Relaxed structures: P21/m Pt6Si5(001) on R3m GeTe(11-20)

5 cells of Pt6Si5(001) on 4 of GeTe(11-20), with [100] along [2-201]; the film is strained by +0.1% and −4.6% in the plane and +2.0% along its normal. The learned potential PET-MAD placed the film on the substrate, for up to three pairs of terminations. DFT then relaxed up to 6 Å on each side of the interface, with the rest of the substrate held and the rest of the film rigid, and the same atoms of each slab alone.

The interface (44 Ge, 60 Pt, 50 Si and 44 Te atoms), relaxed in r2SCAN+rVV10:
198
Lattice="0.281 6.0019 0 -17.278 0 0 0 0 50.4" pbc="T T F"
Te -13.173 2.761 6.666
Te -8.854 2.761 6.666
Te -4.534 2.761 6.666
Te -0.215 2.761 6.666
Ge -13.258 0.068 6.935
Ge -8.939 0.068 6.935
Ge -4.619 0.068 6.935
Ge -0.3 0.068 6.935
Ge -15.198 2.937 8.546
Ge -10.879 2.937 8.546
Ge -6.559 2.937 8.546
Ge -2.24 2.937 8.546
Te -15.194 5.783 8.739
Te -10.875 5.783 8.739
Te -6.555 5.783 8.739
Te -2.236 5.783 8.739
Te -13.136 2.795 10.933
Te -8.817 2.795 10.933
Te -4.497 2.795 10.933
Te -0.178 2.795 10.933
Ge -13.045 0.078 11.012
Ge -8.726 0.078 11.012
Ge -4.406 0.078 11.012
Ge -0.087 0.078 11.012
Ge -14.996 2.988 12.996
Ge -10.677 2.988 12.996
Ge -6.358 2.988 12.996
Ge -2.038 2.988 12.996
Te -15.145 5.795 12.996
Te -10.825 5.795 12.996
Te -6.506 5.795 12.996
Te -2.186 5.795 12.996
Te -13.126 2.794 15.085
Te -8.806 2.794 15.085
Te -4.487 2.794 15.085
Te -0.167 2.794 15.085
Ge -12.696 5.989 15.085
Ge -8.377 5.989 15.085
Ge -4.057 5.989 15.085
Ge 0.262 5.989 15.085
Ge -14.996 2.988 17.173
Ge -10.677 2.988 17.173
Ge -6.358 2.988 17.173
Ge -2.038 2.988 17.173
Te -15.145 5.795 17.173
Te -10.825 5.795 17.173
Te -6.506 5.795 17.173
Te -2.186 5.795 17.173
Te -13.126 2.794 19.261
Te -8.806 2.794 19.261
Te -4.487 2.794 19.261
Te -0.167 2.794 19.261
Ge -12.696 5.989 19.261
Ge -8.377 5.989 19.261
Ge -4.057 5.989 19.261
Ge 0.262 5.989 19.261
Ge -14.996 2.988 21.35
Ge -10.677 2.988 21.35
Ge -6.358 2.988 21.35
Ge -2.038 2.988 21.35
Te -15.145 5.795 21.35
Te -10.825 5.795 21.35
Te -6.506 5.795 21.35
Te -2.186 5.795 21.35
Te -13.076 2.803 23.338
Te -8.774 2.828 23.344
Ge -13.011 0.021 23.448
Ge -0.048 0.004 23.441
Ge -8.678 0.082 23.458
Te -0.184 2.844 23.485
Te -4.443 2.877 23.475
Ge -4.437 0.037 23.596
Te -10.812 5.895 25.421
Ge -10.803 3.1 25.496
Ge -6.505 3.213 25.462
Te -15.088 5.827 25.474
Ge -14.987 3.068 25.57
Ge -2.08 3.108 25.569
Te -6.482 5.96 25.554
Te -2.219 5.929 25.66
Te -12.897 2.936 27.425
Te -8.864 2.905 27.395
Ge -4.536 0.305 27.498
Te -17.018 2.917 27.548
Te -4.679 3.069 27.505
Ge -12.735 0.11 27.891
Ge -8.941 5.589 28.029
Ge -16.476 0.23 28.051
Pt -14.354 5.693 29.625
Pt -10.884 5.671 29.749
Pt -3.937 5.638 29.839
Pt -7.407 5.615 29.945
Pt -0.544 5.644 29.858
Pt -16.176 3.41 30.122
Pt -12.74 3.429 30.102
Pt -9.213 3.397 30.092
Pt -5.677 3.37 30.063
Si -10.988 1.899 30.235
Si -7.449 1.873 30.22
Pt -2.307 3.433 30.202
Si -3.962 1.844 30.259
Si -14.468 1.878 30.26
Si -0.653 1.88 30.251
Si -15.978 5.318 31.509
Si -5.612 5.261 31.55
Si -12.538 5.294 31.55
Si -9.074 5.278 31.579
Si -2.194 5.338 31.591
Pt -14.521 0.757 32.411
Pt -11.069 0.777 32.418
Si -9.224 2.626 32.373
Si -2.328 2.637 32.443
Si -16.136 2.699 32.42
Si -12.687 2.684 32.404
Si -5.792 2.695 32.401
Pt -7.563 0.814 32.467
Pt -4.188 0.792 32.465
Pt -0.691 0.784 32.456
Pt -16.01 5.153 34.012
Pt -12.555 5.154 34.019
Pt -9.101 5.175 34.018
Pt -5.639 5.152 34.019
Pt -2.191 5.164 34.023
Pt -14.354 2.892 34.103
Pt -10.876 2.901 34.093
Pt -7.462 2.927 34.121
Pt -3.989 2.912 34.121
Pt -0.533 2.908 34.116
Si -14.535 0.584 34.941
Si -11.08 0.584 34.941
Si -7.624 0.584 34.941
Si -4.168 0.584 34.941
Si -0.713 0.584 34.941
Si -16.133 3.566 35.831
Si -12.677 3.566 35.831
Si -9.221 3.566 35.831
Si -5.766 3.566 35.831
Si -2.31 3.566 35.831
Pt -15.97 5.843 36.804
Pt -12.515 5.843 36.804
Pt -9.059 5.843 36.804
Pt -5.604 5.843 36.804
Pt -2.148 5.843 36.804
Pt -14.452 2.176 36.856
Pt -10.996 2.176 36.856
Pt -7.54 2.176 36.856
Pt -4.085 2.176 36.856
Pt -0.629 2.176 36.856
Si -14.29 4.454 37.828
Si -10.834 4.454 37.828
Si -7.378 4.454 37.828
Si -3.923 4.454 37.828
Si -0.467 4.454 37.828
Si -16.167 1.435 38.719
Si -12.712 1.435 38.719
Si -9.256 1.435 38.719
Si -5.801 1.435 38.719
Si -2.345 1.435 38.719
Pt -16.067 5.103 39.534
Pt -12.611 5.103 39.534
Pt -9.155 5.103 39.534
Pt -5.7 5.103 39.534
Pt -2.244 5.103 39.534
Pt -14.409 2.866 39.65
Pt -10.953 2.866 39.65
Pt -7.498 2.866 39.65
Pt -4.042 2.866 39.65
Pt -0.586 2.866 39.65
Pt -16.192 1.196 41.196
Pt -12.736 1.196 41.196
Pt -9.281 1.196 41.196
Pt -5.825 1.196 41.196
Pt -2.37 1.196 41.196
Si -14.266 5.396 41.273
Si -10.811 5.396 41.273
Si -7.355 5.396 41.273
Si -3.899 5.396 41.273
Si -0.444 5.396 41.273
Si -14.429 2.733 42.121
Si -10.973 2.733 42.121
Si -7.518 2.733 42.121
Si -4.062 2.733 42.121
Si -0.606 2.733 42.121
Pt -14.333 4.702 43.52
Pt -10.877 4.702 43.52
Pt -7.422 4.702 43.52
Pt -3.966 4.702 43.52
Pt -0.51 4.702 43.52
Si -16.338 0.239 43.575
Si -12.883 0.239 43.575
Si -9.427 0.239 43.575
Si -5.971 0.239 43.575
Si -2.516 0.239 43.575
Pt -16.122 2.518 43.736
Pt -12.666 2.518 43.736
Pt -9.21 2.518 43.736
Pt -5.755 2.518 43.736
Pt -2.299 2.518 43.736

The strained slab of P21/m Pt6Si5(001) alone (60 Pt and 50 Si atoms), relaxed in r2SCAN+rVV10:
110
Lattice="0.281 6.0019 0 -17.278 0 0 0 0 26.88" pbc="T T F"
Pt -14.292 5.493 6.606
Pt -10.832 5.494 6.606
Pt -7.379 5.493 6.607
Pt -3.924 5.493 6.606
Pt -0.465 5.493 6.607
Si -14.38 1.78 6.657
Si -10.925 1.781 6.656
Si -7.468 1.78 6.656
Si -4.013 1.78 6.657
Si -0.558 1.78 6.655
Pt -16.094 3.303 6.73
Pt -12.639 3.304 6.731
Pt -9.183 3.303 6.73
Pt -5.728 3.303 6.73
Pt -2.272 3.304 6.731
Si -15.992 5.261 8.174
Si -12.536 5.262 8.169
Si -9.081 5.261 8.173
Si -5.624 5.261 8.172
Si -2.169 5.262 8.17
Si -16.163 2.581 8.975
Si -12.706 2.593 8.981
Si -9.251 2.584 8.976
Si -5.795 2.587 8.978
Si -2.339 2.591 8.98
Pt -14.503 0.836 9.08
Pt -11.055 0.836 9.081
Pt -7.595 0.836 9.081
Pt -4.139 0.836 9.08
Pt -0.688 0.836 9.082
Pt -15.994 5.196 10.617
Pt -12.539 5.192 10.617
Pt -9.083 5.195 10.617
Pt -5.627 5.194 10.617
Pt -2.172 5.192 10.617
Pt -14.335 2.953 10.73
Pt -10.872 2.953 10.729
Pt -7.42 2.953 10.73
Pt -3.966 2.953 10.73
Pt -0.504 2.954 10.729
Si -14.522 0.616 11.55
Si -11.066 0.616 11.55
Si -7.61 0.616 11.55
Si -4.155 0.616 11.55
Si -0.699 0.616 11.55
Si -16.119 3.598 12.441
Si -12.663 3.598 12.441
Si -9.208 3.598 12.441
Si -5.752 3.598 12.441
Si -2.297 3.598 12.441
Pt -15.957 5.874 13.414
Pt -12.501 5.874 13.414
Pt -9.046 5.874 13.414
Pt -5.59 5.874 13.414
Pt -2.134 5.874 13.414
Pt -14.438 2.208 13.466
Pt -10.982 2.208 13.466
Pt -7.527 2.208 13.466
Pt -4.071 2.208 13.466
Pt -0.616 2.208 13.466
Si -14.276 4.486 14.437
Si -10.82 4.486 14.437
Si -7.365 4.486 14.437
Si -3.909 4.486 14.437
Si -0.454 4.486 14.437
Si -16.154 1.466 15.329
Si -12.698 1.466 15.329
Si -9.243 1.466 15.329
Si -5.787 1.466 15.329
Si -2.331 1.466 15.329
Pt -16.053 5.134 16.144
Pt -12.597 5.134 16.144
Pt -9.142 5.134 16.144
Pt -5.686 5.134 16.144
Pt -2.231 5.134 16.144
Pt -14.395 2.898 16.259
Pt -10.94 2.898 16.259
Pt -7.484 2.898 16.259
Pt -4.029 2.898 16.259
Pt -0.573 2.898 16.259
Pt -16.178 1.228 17.806
Pt -12.723 1.228 17.806
Pt -9.267 1.228 17.806
Pt -5.811 1.228 17.806
Pt -2.356 1.228 17.806
Si -14.253 5.427 17.882
Si -10.797 5.427 17.882
Si -7.341 5.427 17.882
Si -3.886 5.427 17.882
Si -0.43 5.427 17.882
Si -14.415 2.764 18.731
Si -10.96 2.764 18.731
Si -7.504 2.764 18.731
Si -4.048 2.764 18.731
Si -0.593 2.764 18.731
Pt -14.319 4.734 20.129
Pt -10.864 4.734 20.129
Pt -7.408 4.734 20.129
Pt -3.953 4.734 20.129
Pt -0.497 4.734 20.129
Si -16.325 0.27 20.184
Si -12.869 0.27 20.184
Si -9.414 0.27 20.184
Si -5.958 0.27 20.184
Si -2.502 0.27 20.184
Pt -16.108 2.549 20.346
Pt -12.653 2.549 20.346
Pt -9.197 2.549 20.346
Pt -5.741 2.549 20.346
Pt -2.286 2.549 20.346

The interface (44 Ge, 60 Pt, 50 Si and 44 Te atoms), relaxed in r2SCAN+rVV10:
198
Lattice="0.281 6.0019 0 -17.278 0 0 0 0 50.4" pbc="T T F"
Te -13.173 2.761 6.528
Te -8.854 2.761 6.528
Te -4.534 2.761 6.528
Te -0.215 2.761 6.528
Ge -13.258 0.068 6.798
Ge -8.939 0.068 6.798
Ge -4.619 0.068 6.798
Ge -0.3 0.068 6.798
Ge -15.198 2.937 8.409
Ge -10.879 2.937 8.409
Ge -6.559 2.937 8.409
Ge -2.24 2.937 8.409
Te -15.194 5.783 8.602
Te -10.875 5.783 8.602
Te -6.555 5.783 8.602
Te -2.236 5.783 8.602
Te -13.136 2.795 10.795
Te -8.817 2.795 10.795
Te -4.497 2.795 10.795
Te -0.178 2.795 10.795
Ge -13.045 0.078 10.874
Ge -8.726 0.078 10.874
Ge -4.406 0.078 10.874
Ge -0.087 0.078 10.874
Ge -14.996 2.988 12.858
Ge -10.677 2.988 12.858
Ge -6.358 2.988 12.858
Ge -2.038 2.988 12.858
Te -15.145 5.795 12.858
Te -10.825 5.795 12.858
Te -6.506 5.795 12.858
Te -2.186 5.795 12.858
Te -13.126 2.794 14.947
Te -8.806 2.794 14.947
Te -4.487 2.794 14.947
Te -0.167 2.794 14.947
Ge -12.696 5.989 14.947
Ge -8.377 5.989 14.947
Ge -4.057 5.989 14.947
Ge 0.262 5.989 14.947
Ge -14.996 2.988 17.035
Ge -10.677 2.988 17.035
Ge -6.358 2.988 17.035
Ge -2.038 2.988 17.035
Te -15.145 5.795 17.035
Te -10.825 5.795 17.035
Te -6.506 5.795 17.035
Te -2.186 5.795 17.035
Te -13.126 2.794 19.123
Te -8.806 2.794 19.123
Te -4.487 2.794 19.123
Te -0.167 2.794 19.123
Ge -12.696 5.989 19.123
Ge -8.377 5.989 19.123
Ge -4.057 5.989 19.123
Ge 0.262 5.989 19.123
Ge -14.996 2.988 21.212
Ge -10.677 2.988 21.212
Ge -6.358 2.988 21.212
Ge -2.038 2.988 21.212
Te -15.145 5.795 21.212
Te -10.825 5.795 21.212
Te -6.506 5.795 21.212
Te -2.186 5.795 21.212
Te -13.082 2.845 23.195
Te -8.764 2.814 23.245
Te -4.455 2.786 23.315
Te -0.185 2.816 23.306
Ge -8.736 0.031 23.421
Ge -13.033 0.056 23.435
Ge 0.232 5.999 23.409
Ge -4.18 5.945 23.51
Ge -6.492 3.111 25.247
Ge -2.18 3.034 25.259
Ge -15.027 3.167 25.346
Ge -10.805 3.187 25.365
Te -15.057 5.93 25.395
Te -10.807 5.964 25.406
Te -6.499 5.816 25.484
Te -2.22 5.759 25.518
Te -8.846 2.82 27.193
Te 0.03 2.858 27.191
Te -12.975 3.022 27.164
Te -4.613 2.74 27.316
Ge -4.627 0.061 27.679
Ge -12.729 5.889 28.063
Ge -9.172 5.92 28.225
Ge -16.658 0.015 28.258
Pt -6.068 2.012 29.535
Si -0.986 3.678 29.459
Pt -12.988 2.088 29.645
Pt -9.494 2.087 29.697
Pt -16.505 2.135 29.754
Pt -2.624 2.116 29.791
Si -7.687 3.606 29.754
Si -14.709 3.591 29.866
Si -11.214 3.57 29.897
Si -4.357 3.601 29.884
Pt -14.491 5.85 29.922
Pt -11.058 5.826 29.933
Pt -0.783 5.84 30.138
Pt -7.521 5.853 30.14
Pt -4.071 5.864 30.157
Pt -12.874 4.202 31.725
Pt -9.4 4.197 31.726
Pt -2.492 4.145 31.792
Pt -16.31 4.184 31.76
Pt -5.907 4.18 31.751
Si -16.413 0.443 31.867
Si -6.015 0.442 31.94
Si -9.452 0.455 31.941
Si -12.934 0.449 31.974
Si -2.605 0.425 31.996
Pt -14.656 1.946 32.059
Pt -0.85 1.931 32.109
Pt -11.185 1.952 32.055
Pt -7.704 1.978 32.059
Pt -4.293 1.963 32.134
Si -14.552 3.811 33.496
Si -11.079 3.817 33.491
Si -7.616 3.82 33.502
Si -4.175 3.827 33.535
Si -0.704 3.797 33.506
Si -14.712 1.176 34.312
Si -11.248 1.187 34.318
Si -7.787 1.214 34.319
Si -0.873 1.2 34.34
Pt -16.257 5.327 34.314
Pt -12.794 5.321 34.306
Pt -9.327 5.328 34.298
Pt -5.893 5.334 34.319
Pt -2.406 5.325 34.317
Si -4.335 1.181 34.353
Pt -14.564 3.688 35.928
Pt -11.108 3.688 35.928
Pt -7.652 3.688 35.928
Pt -4.197 3.688 35.928
Pt -0.741 3.688 35.928
Pt -16.375 1.419 36.019
Pt -12.919 1.419 36.019
Pt -9.464 1.419 36.019
Pt -6.008 1.419 36.019
Pt -2.552 1.419 36.019
Si -16.263 5.109 36.843
Si -12.808 5.109 36.843
Si -9.352 5.109 36.843
Si -5.897 5.109 36.843
Si -2.441 5.109 36.843
Si -14.686 2.089 37.733
Si -11.231 2.089 37.733
Si -7.775 2.089 37.733
Si -4.319 2.089 37.733
Si -0.864 2.089 37.733
Pt -14.524 4.365 38.706
Pt -11.068 4.365 38.706
Pt -7.613 4.365 38.706
Pt -4.157 4.365 38.706
Pt -0.702 4.365 38.706
Pt -16.461 0.699 38.758
Pt -13.005 0.699 38.758
Pt -9.55 0.699 38.758
Pt -6.094 0.699 38.758
Pt -2.639 0.699 38.758
Si -16.293 3.001 39.751
Si -12.838 3.001 39.751
Si -9.382 3.001 39.751
Si -5.927 3.001 39.751
Si -2.471 3.001 39.751
Si -14.429 5.927 40.664
Si -10.973 5.927 40.664
Si -7.518 5.927 40.664
Si -4.062 5.927 40.664
Si -0.607 5.927 40.664
Pt -16.418 1.366 41.452
Pt -12.962 1.366 41.452
Pt -9.506 1.366 41.452
Pt -6.051 1.366 41.452
Pt -2.595 1.366 41.452
Pt -14.619 3.687 41.516
Pt -11.164 3.687 41.516
Pt -7.708 3.687 41.516
Pt -4.252 3.687 41.516
Pt -0.797 3.687 41.516
Si -16.304 3.89 43.292
Si -12.849 3.89 43.292
Si -9.393 3.89 43.292
Si -5.937 3.89 43.292
Si -2.482 3.89 43.292
Pt -14.455 5.813 43.269
Pt -11 5.813 43.269
Pt -7.544 5.813 43.269
Pt -4.088 5.813 43.269
Pt -0.633 5.813 43.269
Si -16.446 1.451 43.848
Si -12.991 1.451 43.848
Si -9.535 1.451 43.848
Si -6.079 1.451 43.848
Si -2.624 1.451 43.848

The strained slab of P21/m Pt6Si5(001) alone (60 Pt and 50 Si atoms), relaxed in r2SCAN+rVV10:
110
Lattice="0.281 6.0019 0 -17.278 0 0 0 0 28" pbc="T T F"
Si -14.704 3.627 6.806
Si -11.248 3.627 6.806
Si -7.793 3.627 6.806
Si -4.338 3.627 6.806
Si -0.881 3.627 6.806
Pt -16.446 2.121 7.038
Pt -12.99 2.121 7.037
Pt -9.534 2.121 7.037
Pt -6.079 2.121 7.038
Pt -2.623 2.121 7.037
Pt -14.504 5.848 7.445
Pt -11.044 5.848 7.443
Pt -7.588 5.848 7.445
Pt -4.138 5.848 7.444
Pt -0.675 5.848 7.443
Pt -16.311 4.116 8.994
Pt -12.855 4.117 8.993
Pt -9.399 4.116 8.993
Pt -5.944 4.116 8.994
Pt -2.488 4.117 8.992
Si -16.431 0.398 9.122
Si -12.975 0.399 9.113
Si -9.52 0.399 9.116
Si -6.064 0.398 9.121
Si -2.608 0.399 9.11
Pt -14.675 1.931 9.368
Pt -11.219 1.932 9.368
Pt -7.764 1.931 9.368
Pt -4.308 1.931 9.368
Pt -0.853 1.932 9.368
Si -14.546 3.816 10.749
Si -11.092 3.816 10.749
Si -7.636 3.816 10.75
Si -4.179 3.816 10.749
Si -0.725 3.816 10.749
Pt -16.259 5.314 11.549
Pt -12.803 5.314 11.549
Pt -9.348 5.314 11.549
Pt -5.892 5.314 11.549
Pt -2.437 5.314 11.549
Si -14.714 1.182 11.588
Si -11.259 1.181 11.588
Si -7.804 1.181 11.588
Si -4.347 1.182 11.588
Si -0.893 1.181 11.588
Pt -14.579 3.678 13.178
Pt -11.124 3.678 13.178
Pt -7.668 3.678 13.178
Pt -4.213 3.678 13.178
Pt -0.757 3.678 13.178
Pt -16.39 1.409 13.269
Pt -12.935 1.409 13.269
Pt -9.479 1.409 13.269
Pt -6.024 1.409 13.269
Pt -2.568 1.409 13.269
Si -16.279 5.099 14.093
Si -12.823 5.099 14.093
Si -9.368 5.099 14.093
Si -5.912 5.099 14.093
Si -2.457 5.099 14.093
Si -14.702 2.079 14.983
Si -11.246 2.079 14.983
Si -7.791 2.079 14.983
Si -4.335 2.079 14.983
Si -0.88 2.079 14.983
Pt -16.477 0.689 16.008
Pt -13.021 0.689 16.008
Pt -9.565 0.689 16.008
Pt -6.11 0.689 16.008
Pt -2.654 0.689 16.008
Pt -14.54 4.355 15.956
Pt -11.084 4.355 15.956
Pt -7.628 4.355 15.956
Pt -4.173 4.355 15.956
Pt -0.717 4.355 15.956
Si -16.309 2.99 17.001
Si -12.853 2.99 17.001
Si -9.398 2.99 17.001
Si -5.942 2.99 17.001
Si -2.487 2.99 17.001
Si -14.445 5.917 17.914
Si -10.989 5.917 17.914
Si -7.534 5.917 17.914
Si -4.078 5.917 17.914
Si -0.622 5.917 17.914
Pt -16.433 1.356 18.702
Pt -12.978 1.356 18.702
Pt -9.522 1.356 18.702
Pt -6.066 1.356 18.702
Pt -2.611 1.356 18.702
Pt -14.635 3.677 18.766
Pt -11.179 3.677 18.766
Pt -7.724 3.677 18.766
Pt -4.268 3.677 18.766
Pt -0.813 3.677 18.766
Si -16.32 3.88 20.542
Si -12.864 3.88 20.542
Si -9.409 3.88 20.542
Si -5.953 3.88 20.542
Si -2.497 3.88 20.542
Pt -14.471 5.803 20.519
Pt -11.015 5.803 20.519
Pt -7.56 5.803 20.519
Pt -4.104 5.803 20.519
Pt -0.649 5.803 20.519
Si -16.462 1.441 21.098
Si -13.006 1.441 21.098
Si -9.551 1.441 21.098
Si -6.095 1.441 21.098
Si -2.639 1.441 21.098

The interface (44 Ge, 60 Pt, 50 Si and 44 Te atoms), relaxed in r2SCAN+rVV10:
198
Lattice="0.281 6.0019 0 -17.278 0 0 0 0 50.4" pbc="T T F"
Te -13.173 2.761 6.593
Te -8.854 2.761 6.593
Te -4.534 2.761 6.593
Te -0.215 2.761 6.593
Ge -13.258 0.068 6.863
Ge -8.939 0.068 6.863
Ge -4.619 0.068 6.863
Ge -0.3 0.068 6.863
Ge -15.198 2.937 8.474
Ge -10.879 2.937 8.474
Ge -6.559 2.937 8.474
Ge -2.24 2.937 8.474
Te -15.194 5.783 8.667
Te -10.875 5.783 8.667
Te -6.555 5.783 8.667
Te -2.236 5.783 8.667
Ge -13.045 0.078 10.939
Ge -8.726 0.078 10.939
Ge -4.406 0.078 10.939
Ge -0.087 0.078 10.939
Te -13.136 2.795 10.86
Te -8.817 2.795 10.86
Te -4.497 2.795 10.86
Te -0.178 2.795 10.86
Ge -14.996 2.988 12.924
Ge -10.677 2.988 12.924
Ge -6.358 2.988 12.924
Ge -2.038 2.988 12.924
Te -15.145 5.795 12.924
Te -10.825 5.795 12.924
Te -6.506 5.795 12.924
Te -2.186 5.795 12.924
Te -13.126 2.794 15.012
Te -8.806 2.794 15.012
Te -4.487 2.794 15.012
Te -0.167 2.794 15.012
Ge -12.696 5.989 15.012
Ge -8.377 5.989 15.012
Ge -4.057 5.989 15.012
Ge 0.262 5.989 15.012
Ge -14.996 2.988 17.1
Ge -10.677 2.988 17.1
Ge -6.358 2.988 17.1
Ge -2.038 2.988 17.1
Te -15.145 5.795 17.1
Te -10.825 5.795 17.1
Te -6.506 5.795 17.1
Te -2.186 5.795 17.1
Te -13.126 2.794 19.189
Te -8.806 2.794 19.189
Te -4.487 2.794 19.189
Te -0.167 2.794 19.189
Ge -12.696 5.989 19.189
Ge -8.377 5.989 19.189
Ge -4.057 5.989 19.189
Ge 0.262 5.989 19.189
Ge -14.996 2.988 21.277
Ge -10.677 2.988 21.277
Ge -6.358 2.988 21.277
Ge -2.038 2.988 21.277
Te -15.145 5.795 21.277
Te -10.825 5.795 21.277
Te -6.506 5.795 21.277
Te -2.186 5.795 21.277
Te -13.117 2.798 23.301
Te -0.112 2.834 23.32
Ge -13.039 0.021 23.354
Ge -0.076 0.048 23.376
Te -8.837 2.804 23.389
Te -4.487 2.806 23.382
Ge -8.416 5.974 23.513
Ge -4.216 5.99 23.572
Te -15.092 5.894 25.321
Ge -6.442 3.042 25.412
Te -10.871 5.861 25.369
Ge -15.072 3.147 25.471
Ge -10.84 3.13 25.519
Te -6.488 5.811 25.516
Te -2.15 5.934 25.538
Ge -2 3.163 25.556
Te -4.34 3.085 27.306
Te -13.089 3.065 27.498
Te 0.142 3.12 27.519
Te -8.98 3.001 27.577
Ge -16.847 0.5 27.829
Ge -13.112 0.449 27.9
Ge -9.374 0.385 27.909
Ge -3.543 0.681 28.163
Si -15.051 0.32 29.437
Si -11.303 0.205 29.463
Si -1.383 0.37 29.467
Si -7.661 0.146 29.561
Si -4.973 5.916 29.755
Si -4.649 3.586 29.983
Pt -9.727 2.216 30.165
Pt -16.848 2.339 30.194
Pt -13.37 2.278 30.158
Si -11.394 3.937 30.174
Pt -2.679 2.283 30.297
Si -14.928 4.102 30.328
Pt -6.482 2.155 30.43
Si -1.15 4.211 30.435
Si -7.924 4.06 30.504
Pt -15.028 0.655 31.9
Pt -11.559 0.663 31.863
Pt -8.165 0.543 32.01
Pt -1.22 0.614 31.993
Pt -4.628 0.672 31.963
Pt -12.954 4.303 31.981
Pt -9.754 4.248 32.058
Pt -16.537 4.327 32.075
Pt -5.987 4.292 32.108
Pt -2.905 4.308 32.08
Si -16.733 2.042 32.784
Si -9.84 2.007 32.819
Si -13.274 2.054 32.768
Si -6.386 2.001 32.887
Si -2.892 2.055 32.854
Si -7.963 4.918 33.694
Si -14.838 5.016 33.679
Si -11.425 5.038 33.726
Si -1.087 4.969 33.7
Si -4.487 5.047 33.801
Pt -14.983 1.271 34.693
Pt -11.525 1.278 34.684
Pt -8.088 1.254 34.72
Pt -4.607 1.292 34.718
Pt -1.141 1.271 34.721
Pt -16.643 3.62 34.783
Pt -13.203 3.62 34.759
Pt -9.748 3.611 34.793
Pt -6.304 3.601 34.813
Pt -2.818 3.604 34.816
Si -16.466 5.899 35.73
Si -13.01 5.899 35.73
Si -9.555 5.899 35.73
Si -6.099 5.899 35.73
Si -2.643 5.899 35.73
Si -14.888 2.879 36.622
Si -11.432 2.879 36.622
Si -7.977 2.879 36.622
Si -4.521 2.879 36.622
Si -1.065 2.879 36.622
Pt -15.06 0.568 37.446
Pt -11.604 0.568 37.446
Pt -8.149 0.568 37.446
Pt -4.693 0.568 37.446
Pt -1.237 0.568 37.446
Pt -16.588 4.302 37.537
Pt -13.132 4.302 37.537
Pt -9.677 4.302 37.537
Pt -6.221 4.302 37.537
Pt -2.766 4.302 37.537
Si -16.744 0.77 39.131
Si -13.288 0.77 39.131
Si -9.832 0.77 39.131
Si -6.377 0.77 39.131
Si -2.921 0.77 39.131
Pt -14.92 2.639 39.146
Pt -11.464 2.639 39.146
Pt -8.009 2.639 39.146
Pt -4.553 2.639 39.146
Pt -1.098 2.639 39.146
Si -16.639 4.119 39.972
Si -13.184 4.119 39.972
Si -9.728 4.119 39.972
Si -6.272 4.119 39.972
Si -2.817 4.119 39.972
Pt -16.789 0.002 41.349
Pt -13.334 0.002 41.349
Pt -9.878 0.002 41.349
Pt -6.423 0.002 41.349
Pt -2.967 0.002 41.349
Si -15.038 1.528 41.66
Si -11.582 1.528 41.66
Si -8.127 1.528 41.66
Si -4.671 1.528 41.66
Si -1.216 1.528 41.66
Pt -14.881 3.807 41.723
Pt -11.426 3.807 41.723
Pt -7.97 3.807 41.723
Pt -4.514 3.807 41.723
Pt -1.059 3.807 41.723
Pt -16.695 2.113 43.292
Pt -13.24 2.113 43.292
Pt -9.784 2.113 43.292
Pt -6.329 2.113 43.292
Pt -2.873 2.113 43.292
Pt -14.734 5.893 43.735
Pt -11.278 5.893 43.735
Pt -7.823 5.893 43.735
Pt -4.367 5.893 43.735
Pt -0.912 5.893 43.735
Si -16.473 4.365 43.807
Si -13.017 4.365 43.807
Si -9.561 4.365 43.807
Si -6.106 4.365 43.807
Si -2.65 4.365 43.807
